Relaxed structures from a DFT study of interstitial Cu at the coherent twin boundary on (111) in SiC (F-43m)

They can include metastable forms and reference structures, such as a clean host or a free molecule. Learned potentials proposed many of the starting structures, and made any amorphous part.

A guest at one site (C168CuSi168, charge +1), relaxed in r2SCAN:
337
Lattice="9.2414 -5.3355 0 0 10.671 0 0 0 35.2273" pbc="T T T"
Si 4.621 -2.668 0.005
Si 7.701 -2.668 0.005
Si 0 0 0.005
Si 3.08 0 0.005
Si 6.161 0 0.005
Si 1.54 2.668 0.005
Si 4.621 2.668 0.005
Si 7.701 2.668 0.005
Si 0 5.335 0.005
Si 3.08 5.335 0.005
Si 6.161 5.335 0.005
Si 1.54 8.003 0.005
C 4.621 -2.668 1.887
C 7.701 -2.668 1.887
C 0 0 1.887
C 3.08 0 1.887
C 6.161 0 1.887
C 1.54 2.668 1.887
C 4.621 2.668 1.887
C 7.701 2.668 1.887
C 0 5.335 1.887
C 3.08 5.335 1.887
C 6.161 5.335 1.887
C 1.54 8.003 1.887
Si 6.161 -3.557 2.516
Si 1.54 -0.889 2.515
Si 4.621 -0.889 2.515
Si 7.701 -0.889 2.515
Si 0 1.778 2.515
Si 3.08 1.778 2.516
Si 6.161 1.778 2.515
Si 1.54 4.446 2.515
Si 4.621 4.446 2.515
Si 7.701 4.446 2.515
Si 0 7.114 2.516
Si 3.08 7.114 2.515
C 6.161 -3.557 4.399
C 1.54 -0.889 4.399
C 4.621 -0.889 4.399
C 7.701 -0.889 4.399
C 0 1.778 4.399
C 3.08 1.778 4.399
C 6.161 1.778 4.399
C 1.54 4.446 4.399
C 4.621 4.446 4.399
C 7.701 4.446 4.399
C 0 7.114 4.399
C 3.08 7.114 4.399
Si 7.701 -4.446 5.026
Si 3.08 -1.779 5.026
Si 6.161 -1.779 5.026
Si 1.54 0.889 5.026
Si 4.621 0.889 5.026
Si 7.701 0.889 5.026
Si 0 3.557 5.026
Si 3.08 3.557 5.026
Si 6.161 3.557 5.026
Si 1.54 6.225 5.026
Si 4.621 6.225 5.026
Si 0 8.892 5.026
C 7.701 -4.446 6.91
C 3.08 -1.779 6.91
C 6.161 -1.779 6.91
C 1.54 0.889 6.91
C 4.621 0.889 6.91
C 7.701 0.889 6.91
C 0 3.557 6.91
C 3.08 3.557 6.91
C 6.161 3.557 6.91
C 1.54 6.225 6.91
C 4.621 6.225 6.91
C 0 8.892 6.91
Si 4.621 -2.668 7.54
Si 7.701 -2.668 7.54
Si 0 0 7.54
Si 3.08 0 7.54
Si 6.161 0 7.54
Si 1.54 2.668 7.54
Si 4.621 2.668 7.54
Si 7.701 2.668 7.54
Si 0 5.335 7.54
Si 3.08 5.335 7.54
Si 6.161 5.335 7.54
Si 1.54 8.003 7.54
C 4.621 -2.668 9.432
C 7.701 -2.668 9.432
C 0 0 9.432
C 3.08 0 9.432
C 6.161 0 9.432
C 1.54 2.668 9.432
C 4.621 2.668 9.432
C 7.701 2.668 9.432
C 0 5.335 9.432
C 3.08 5.335 9.432
C 6.161 5.335 9.432
C 1.54 8.003 9.432
Si 7.701 -4.446 10.054
Si 3.08 -1.779 10.054
Si 6.161 -1.779 10.054
Si 1.54 0.889 10.054
Si 4.621 0.889 10.054
Si 7.701 0.889 10.054
Si 0 3.557 10.054
Si 3.08 3.557 10.054
Si 6.161 3.557 10.054
Si 1.54 6.225 10.054
Si 4.621 6.225 10.054
Si 0 8.892 10.054
C 7.701 -4.447 11.942
C 3.08 -1.778 11.942
C 6.161 -1.779 11.942
C 1.54 0.889 11.942
C 4.621 0.889 11.942
C 7.701 0.889 11.942
C 0 3.557 11.942
C 3.08 3.557 11.942
C 6.161 3.557 11.942
C 1.54 6.225 11.942
C 4.621 6.225 11.942
C 0 8.892 11.942
Si 6.161 -3.557 12.565
Si 1.54 -0.889 12.564
Si 4.621 -0.889 12.564
Si 7.702 -0.89 12.564
Si 0 1.778 12.564
Si 3.08 1.778 12.564
Si 6.161 1.778 12.564
Si 1.54 4.446 12.564
Si 4.621 4.446 12.564
Si 7.701 4.446 12.564
Si 0 7.114 12.565
Si 3.08 7.114 12.564
C 6.161 -3.557 14.456
C 1.54 -0.889 14.455
C 4.621 -0.889 14.455
C 7.702 -0.89 14.455
C 0 1.778 14.455
C 3.081 1.778 14.455
C 6.161 1.778 14.455
C 1.541 4.446 14.455
C 4.62 4.446 14.455
C 7.7 4.446 14.455
C 0 7.114 14.456
C 3.081 7.115 14.455
Si 4.621 -2.667 15.075
Si 7.702 -2.668 15.075
Si 3.08 0 15.074
Si 6.162 -0.001 15.074
Si 1.54 2.668 15.074
Si 4.621 2.668 15.074
Si 7.701 2.667 15.075
Si 0.001 5.335 15.075
Si 3.08 5.337 15.074
Si 6.16 5.335 15.075
Si 9.24 5.335 15.074
Si 1.54 8.004 15.075
C 4.621 -2.666 16.969
C 7.702 -2.669 16.969
C 3.081 0 16.967
C 6.164 -0.002 16.967
C 1.54 2.668 16.967
C 4.621 2.668 16.967
C 7.7 2.666 16.969
C 0.002 5.335 16.969
C 3.081 5.338 16.967
C 6.159 5.335 16.969
C 9.239 5.334 16.967
C 1.54 8.005 16.969
Si 3.08 -1.779 17.587
Si 6.163 -1.78 17.587
Si 1.537 0.887 17.581
Si 4.624 0.887 17.581
Si 7.703 0.887 17.587
Si 0 3.557 17.587
Si 3.081 3.56 17.581
Si 6.161 3.557 17.587
Si 9.239 3.556 17.587
Si 1.541 6.227 17.587
Si 4.62 6.227 17.587
Si 7.699 6.223 17.587
C 3.081 -1.778 19.485
C 6.166 -1.781 19.481
C 1.535 0.886 19.475
C 4.626 0.886 19.475
C 7.706 0.886 19.481
C 0.001 3.556 19.485
C 3.081 3.563 19.475
C 6.16 3.556 19.485
C 9.237 3.555 19.481
C 1.541 6.23 19.481
C 4.62 6.23 19.481
C 7.697 6.221 19.481
Si 6.161 -3.557 20.106
Si 9.234 -3.561 20.092
Si 4.628 -0.894 20.092
Si 7.703 -0.89 20.107
Si 3.081 1.778 20.065
Si 6.169 1.774 20.092
Si 7.7 4.445 20.107
Si 1.54 4.455 20.092
Si 4.621 4.455 20.092
Si 0 7.114 20.106
Si 3.081 7.115 20.107
Si 1.533 9.777 20.092
C 3.081 1.778 21.92
C 6.161 -3.557 22.003
C 9.215 -3.565 21.991
C 4.641 -0.909 21.991
C 7.701 -0.889 22.005
C 6.188 1.771 21.991
C 7.701 4.446 22.005
C 1.534 4.473 21.991
C 4.627 4.473 21.991
C 0 7.114 22.003
C 3.081 7.114 22.005
C 1.52 9.762 21.991
Si 7.686 -2.665 22.636
Si 3.081 -0.098 22.561
Si 6.166 -0.003 22.632
Si 9.231 0.011 22.636
Si 1.456 2.717 22.561
Si 4.705 2.717 22.561
Si 7.716 2.671 22.636
Si 3.081 5.341 22.632
Si 6.171 5.347 22.636
Si 9.236 5.332 22.632
Si 1.536 7.989 22.636
Si 4.625 7.989 22.636
Cu 3.08 1.778 23.886
C 7.696 -2.669 24.526
C 6.184 -0.014 24.524
C 9.24 0.005 24.526
C 7.707 2.666 24.526
C 6.163 5.341 24.526
C 9.218 5.322 24.524
C 3.081 5.362 24.524
C 1.536 7.999 24.526
C 4.625 7.999 24.526
C 3.081 -0.073 24.555
C 1.477 2.704 24.555
C 4.684 2.704 24.554
Si 6.162 -1.79 25.169
Si 9.21 -1.761 25.178
Si 1.458 0.842 25.236
Si 4.703 0.842 25.236
Si 7.712 0.894 25.169
Si 9.24 3.545 25.169
Si 6.192 3.575 25.178
Si 3.08 3.652 25.236
Si 1.531 6.232 25.169
Si 4.63 6.232 25.169
Si 7.691 6.229 25.169
Si 3.08 8.856 25.178
C 7.701 -4.445 27.059
C 6.16 -1.779 27.059
C 9.234 -1.774 27.062
C 1.534 0.886 27.088
C 4.627 0.886 27.088
C 7.701 0.89 27.059
C 3.08 3.564 27.088
C 6.168 3.561 27.062
C 1.539 6.224 27.059
C 4.622 6.224 27.059
C 0.001 8.892 27.059
C 3.08 8.884 27.062
Si 7.698 -2.668 27.697
Si 3.081 -0.012 27.703
Si 6.173 -0.007 27.709
Si 9.24 0.002 27.697
Si 1.53 2.674 27.703
Si 4.631 2.674 27.703
Si 7.704 2.667 27.697
Si 3.08 5.349 27.709
Si 6.162 5.338 27.697
Si 9.23 5.329 27.709
Si 1.539 8.001 27.697
Si 4.622 8.001 27.697
C 4.621 -2.668 29.575
C 7.701 -2.668 29.575
C 3.08 -0.002 29.577
C 6.164 -0.002 29.581
C 1.538 2.669 29.577
C 4.623 2.669 29.577
C 7.702 2.667 29.575
C 0 5.336 29.575
C 3.08 5.339 29.581
C 6.161 5.336 29.575
C 9.238 5.333 29.581
C 1.539 8.003 29.575
Si 6.161 -3.557 30.211
Si 9.239 -3.557 30.212
Si 4.622 -0.891 30.212
Si 7.704 -0.891 30.213
Si 3.08 1.778 30.209
Si 6.163 1.778 30.212
Si 1.539 4.448 30.212
Si 4.622 4.448 30.212
Si 7.699 4.445 30.213
Si 0 7.114 30.211
Si 3.08 7.117 30.213
Si 1.539 9.78 30.212
C 6.161 -3.557 32.089
C 1.54 -0.89 32.09
C 4.621 -0.89 32.09
C 7.702 -0.89 32.091
C 0 1.778 32.09
C 3.08 1.778 32.088
C 6.161 1.778 32.09
C 1.54 4.447 32.09
C 4.621 4.447 32.09
C 7.7 4.446 32.091
C 0 7.114 32.089
C 3.08 7.115 32.091
Si 7.701 -4.447 32.722
Si 3.08 -1.778 32.723
Si 6.161 -1.779 32.722
Si 1.54 0.889 32.721
Si 4.621 0.889 32.721
Si 7.702 0.889 32.722
Si 0 3.557 32.723
Si 3.08 3.557 32.721
Si 6.161 3.557 32.723
Si 1.54 6.225 32.722
Si 4.621 6.225 32.722
Si 0 8.892 32.722
C 7.701 -4.446 34.602
C 3.08 -1.778 34.602
C 6.161 -1.779 34.602
C 1.54 0.889 34.601
C 4.621 0.889 34.601
C 7.701 0.889 34.602
C 0 3.557 34.602
C 3.08 3.557 34.601
C 6.161 3.557 34.602
C 1.54 6.225 34.602
C 4.621 6.225 34.602
C 0 8.892 34.602

A guest at one site (C168CuSi168, charge +1), relaxed in r2SCAN:
337
Lattice="9.2414 -5.3355 0 0 10.671 0 0 0 35.2273" pbc="T T T"
Si 4.621 -2.668 0.001
Si 7.701 -2.668 0
Si 0 0 0
Si 3.08 0 0
Si 6.161 0 0.001
Si 1.54 2.668 0
Si 4.621 2.668 0
Si 7.701 2.668 0.001
Si 0 5.336 0.001
Si 3.08 5.336 0.001
Si 6.161 5.336 0.001
Si 1.54 8.003 0
C 4.621 -2.668 1.884
C 7.701 -2.668 1.884
C 0 0 1.884
C 3.08 0 1.884
C 6.161 0 1.884
C 1.54 2.668 1.884
C 4.621 2.668 1.884
C 7.701 2.668 1.884
C 0 5.336 1.884
C 3.08 5.336 1.884
C 6.161 5.336 1.884
C 1.54 8.003 1.884
Si 6.161 -3.557 2.511
Si 1.54 -0.889 2.511
Si 4.621 -0.889 2.511
Si 7.701 -0.889 2.511
Si 0 1.779 2.511
Si 3.08 1.779 2.511
Si 6.161 1.779 2.511
Si 1.54 4.446 2.511
Si 4.621 4.446 2.511
Si 7.701 4.446 2.511
Si 0 7.114 2.511
Si 3.08 7.114 2.511
C 6.161 -3.557 4.396
C 1.54 -0.889 4.396
C 4.621 -0.889 4.396
C 7.701 -0.889 4.396
C 0 1.779 4.396
C 3.08 1.779 4.396
C 6.161 1.779 4.396
C 1.54 4.446 4.396
C 4.621 4.446 4.396
C 7.701 4.446 4.396
C 0 7.114 4.396
C 3.08 7.114 4.396
Si 7.701 -4.446 5.021
Si 3.08 -1.778 5.021
Si 6.161 -1.778 5.021
Si 1.54 0.889 5.021
Si 4.621 0.889 5.021
Si 7.701 0.889 5.021
Si 0 3.557 5.021
Si 3.08 3.557 5.021
Si 6.161 3.557 5.021
Si 1.54 6.225 5.021
Si 4.621 6.225 5.021
Si 0 8.893 5.021
C 7.701 -4.446 6.908
C 3.08 -1.778 6.908
C 6.161 -1.778 6.908
C 1.54 0.889 6.908
C 4.621 0.889 6.908
C 7.701 0.889 6.908
C 0 3.557 6.908
C 3.08 3.557 6.908
C 6.161 3.557 6.908
C 1.54 6.225 6.908
C 4.621 6.225 6.908
C 0 8.893 6.908
Si 4.621 -2.668 7.536
Si 7.701 -2.668 7.536
Si 0 0 7.536
Si 3.08 0 7.536
Si 6.161 0 7.536
Si 1.54 2.668 7.536
Si 4.621 2.668 7.536
Si 7.701 2.668 7.536
Si 0 5.336 7.536
Si 3.08 5.336 7.536
Si 6.161 5.336 7.536
Si 1.54 8.003 7.536
C 4.621 -2.668 9.43
C 7.701 -2.668 9.429
C 0 0 9.429
C 3.08 0 9.429
C 6.161 0 9.43
C 1.54 2.668 9.429
C 4.62 2.668 9.429
C 7.701 2.668 9.43
C 0 5.336 9.43
C 3.08 5.336 9.43
C 6.161 5.335 9.43
C 1.54 8.004 9.429
Si 7.701 -4.446 10.049
Si 3.08 -1.778 10.049
Si 6.161 -1.779 10.049
Si 1.54 0.889 10.049
Si 4.621 0.889 10.049
Si 7.701 0.889 10.049
Si 0 3.557 10.049
Si 3.08 3.557 10.049
Si 6.16 3.557 10.049
Si 1.54 6.225 10.049
Si 4.621 6.225 10.049
Si 0 8.893 10.049
C 7.701 -4.447 11.939
C 3.081 -1.778 11.939
C 6.162 -1.779 11.939
C 1.54 0.889 11.94
C 4.621 0.889 11.939
C 7.701 0.889 11.94
C 0 3.557 11.939
C 3.08 3.557 11.939
C 6.16 3.557 11.939
C 1.54 6.226 11.939
C 4.621 6.225 11.94
C 0 8.893 11.939
Si 6.161 -3.557 12.56
Si 1.54 -0.89 12.559
Si 4.622 -0.89 12.559
Si 7.702 -0.889 12.56
Si 0 1.779 12.559
Si 3.081 1.779 12.559
Si 6.16 1.778 12.56
Si 1.54 4.448 12.559
Si 4.62 4.446 12.56
Si 7.7 4.446 12.559
Si 0 7.115 12.56
Si 3.081 7.115 12.56
C 6.162 -3.558 14.453
C 1.54 -0.889 14.452
C 4.623 -0.891 14.451
C 7.703 -0.89 14.453
C 0 1.779 14.452
C 3.081 1.779 14.452
C 6.16 1.777 14.453
C 1.54 4.449 14.451
C 4.619 4.446 14.453
C 7.698 4.445 14.451
C -0.001 7.116 14.453
C 3.081 7.116 14.453
Si 4.623 -2.669 15.072
Si 7.701 -2.668 15.072
Si 3.083 -0.002 15.066
Si 6.163 -0.002 15.072
Si 1.54 2.671 15.066
Si 4.62 2.668 15.072
Si 7.699 2.667 15.072
Si 0 5.338 15.072
Si 3.08 5.338 15.072
Si 6.159 5.334 15.072
Si 9.238 5.334 15.066
Si 1.54 8.003 15.072
C 4.625 -2.67 16.966
C 7.702 -2.668 16.969
C 3.085 -0.003 16.96
C 6.165 -0.003 16.966
C 1.54 2.673 16.96
C 4.62 2.667 16.969
C 7.696 2.666 16.966
C 0 5.341 16.966
C 3.08 5.341 16.966
C 6.156 5.332 16.966
C 9.236 5.333 16.96
C 1.54 8.004 16.969
Si 3.088 -1.783 17.577
Si 6.162 -1.779 17.592
Si 1.54 0.889 17.551
Si 4.628 0.885 17.577
Si 7.701 0.889 17.591
Si -0.001 3.566 17.577
Si 3.081 3.566 17.577
Si 6.159 3.556 17.592
Si 9.234 3.552 17.577
Si 1.54 6.226 17.592
Si 4.621 6.225 17.591
Si 7.693 6.221 17.577
C 1.54 0.889 19.407
C 6.161 -1.779 19.49
C 9.235 -1.752 19.476
C 4.647 0.882 19.476
C 7.701 0.889 19.488
C 9.221 3.538 19.476
C 3.087 3.584 19.476
C 6.161 3.557 19.49
C 1.54 6.225 19.49
C 4.621 6.225 19.488
C 7.674 6.217 19.476
C 3.1 8.873 19.476
Si 9.156 -3.508 20.047
Si 3.165 1.828 20.047
Si 1.54 9.684 20.047
Si 4.626 -0.892 20.117
Si 7.691 -0.878 20.12
Si 6.176 1.782 20.12
Si 9.237 1.764 20.12
Si 7.696 4.443 20.117
Si 1.54 4.452 20.117
Si 4.631 4.457 20.12
Si 3.085 7.1 20.12
Si 6.146 7.117 20.12
Cu 1.54 0.889 21.374
C 9.178 -3.52 22.04
C 4.645 -0.903 22.009
C 7.699 -0.884 22.012
C 3.144 1.815 22.04
C 6.166 1.778 22.012
C 9.238 1.774 22.012
C 7.677 4.432 22.009
C 1.54 4.474 22.009
C 4.623 4.451 22.012
C 3.084 7.11 22.012
C 6.155 7.113 22.012
C 1.54 9.708 22.04
Si 6.172 0.005 22.649
Si 9.231 0.007 22.649
Si 7.7 2.656 22.649
Si 3.09 5.342 22.649
Si 6.15 5.341 22.649
Si 4.621 7.991 22.649
Si 7.67 -2.65 22.659
Si 3.164 -0.048 22.716
Si 4.652 2.686 22.659
Si 1.54 2.764 22.716
Si 9.158 5.287 22.716
Si 1.54 7.968 22.659
C 7.694 -2.664 24.539
C 6.16 0.002 24.533
C 9.24 -0.001 24.533
C 4.628 2.672 24.539
C 7.703 2.667 24.533
C 3.082 5.334 24.533
C 6.161 5.337 24.533
C 1.54 7.995 24.539
C 4.619 8.003 24.533
C 3.087 -0.004 24.562
C 1.54 2.676 24.562
C 9.235 5.332 24.562
Si 7.69 -4.439 25.186
Si 6.155 -1.775 25.178
Si 9.23 -1.772 25.186
Si 1.54 0.889 25.182
Si 4.632 0.896 25.186
Si 7.701 0.889 25.175
Si 3.092 3.563 25.186
Si 6.166 3.56 25.178
Si 1.54 6.219 25.178
Si 4.621 6.225 25.175
Si 0 8.879 25.186
Si 3.08 8.879 25.186
C 7.699 -4.444 27.066
C 6.158 -1.777 27.063
C 9.238 -1.777 27.066
C 1.54 0.889 27.062
C 4.623 0.891 27.066
C 7.701 0.889 27.061
C 3.083 3.558 27.066
C 6.163 3.559 27.063
C 1.54 6.222 27.063
C 4.621 6.225 27.061
C 0.001 8.89 27.066
C 3.08 8.89 27.066
Si 4.621 -2.669 27.697
Si 7.698 -2.666 27.698
Si 3.081 -0.001 27.696
Si 6.162 0 27.697
Si 9.24 0.001 27.697
Si 1.54 2.669 27.696
Si 4.624 2.67 27.698
Si 7.701 2.667 27.697
Si 3.081 5.336 27.697
Si 6.16 5.336 27.697
Si 9.24 5.335 27.696
Si 1.54 8 27.698
C 4.621 -2.668 29.575
C 7.7 -2.667 29.575
C 0 0 29.573
C 3.08 0 29.573
C 6.161 0 29.575
C 1.54 2.668 29.573
C 4.621 2.668 29.575
C 7.701 2.667 29.575
C 0 5.336 29.575
C 3.081 5.336 29.575
C 6.16 5.336 29.575
C 1.54 8.002 29.575
Si 6.161 -3.557 30.208
Si 1.54 -0.889 30.206
Si 4.621 -0.889 30.207
Si 7.701 -0.889 30.208
Si 0 1.779 30.206
Si 3.081 1.779 30.206
Si 6.161 1.778 30.208
Si 1.54 4.447 30.207
Si 4.621 4.447 30.208
Si 7.701 4.446 30.207
Si 0 7.114 30.208
Si 3.081 7.114 30.208
C 6.161 -3.557 32.087
C 1.54 -0.889 32.086
C 4.621 -0.889 32.087
C 7.701 -0.889 32.087
C 0 1.779 32.086
C 3.08 1.779 32.086
C 6.161 1.779 32.087
C 1.54 4.446 32.087
C 4.621 4.446 32.087
C 7.701 4.446 32.087
C 0 7.114 32.087
C 3.08 7.114 32.087
Si 7.701 -4.446 32.717
Si 3.08 -1.778 32.717
Si 6.161 -1.778 32.718
Si 1.54 0.889 32.717
Si 4.621 0.889 32.717
Si 7.701 0.889 32.718
Si 0 3.557 32.717
Si 3.08 3.557 32.717
Si 6.161 3.557 32.718
Si 1.54 6.225 32.718
Si 4.621 6.225 32.718
Si 0 8.893 32.717
C 7.701 -4.446 34.599
C 3.08 -1.778 34.599
C 6.161 -1.778 34.599
C 1.54 0.889 34.599
C 4.621 0.889 34.599
C 7.701 0.889 34.599
C 0 3.557 34.599
C 3.08 3.557 34.599
C 6.161 3.557 34.599
C 1.54 6.225 34.599
C 4.621 6.225 34.599
C 0 8.893 34.599
